Relaxed structures from a DFT study of the gas-phase reaction HfI4 + Si(NH2)3 → HfI3 + SiI(NH2)3; second reactant: a molecular model of a K centre, surface modeled: silicon nitride

They can include metastable forms and fragments. Learned potentials proposed many of the starting structures.

The products' complex (6 H, 1 Hf, 4 I, 3 N and 1 Si atoms, doublet), relaxed in ωB97X-D3(BJ):
15
pbc="F F F"
Hf -0.923 1.768 -0.235
I -3.205 2.049 -1.657
I -1.099 3.608 1.737
I -0.752 -2.699 1.701
I 1.444 1.723 -1.69
N 0.39 0.466 1.253
H 1.334 0.838 1.312
H -0.013 0.444 2.183
Si 0.25 -1.011 0.307
N -0.94 -0.515 -0.888
H -1.864 -0.922 -0.799
H -0.631 -0.607 -1.852
N 1.693 -1.592 -0.324
H 2.274 -1.037 -0.934
H 2.043 -2.512 -0.114

The reactants' complex (6 H, 1 Hf, 4 I, 3 N and 1 Si atoms, doublet), relaxed in ωB97X-D3(BJ):
15
pbc="F F F"
Hf 0.995 -0.922 -1.161
I -1.49 -1.868 -1.769
I 1.8 -0.115 -3.594
I 2.845 0.68 0.254
I 2.27 -3.241 -0.696
N -1.733 1.113 1.491
H -2.012 0.785 2.407
H -2.202 1.985 1.285
Si -0.081 0.923 1.009
N -0.136 1.119 -0.771
H 0.415 1.876 -1.158
H -1.064 1.108 -1.186
N 0.172 -0.85 1.055
H 0.893 -1.185 1.683
H -0.67 -1.41 1.15
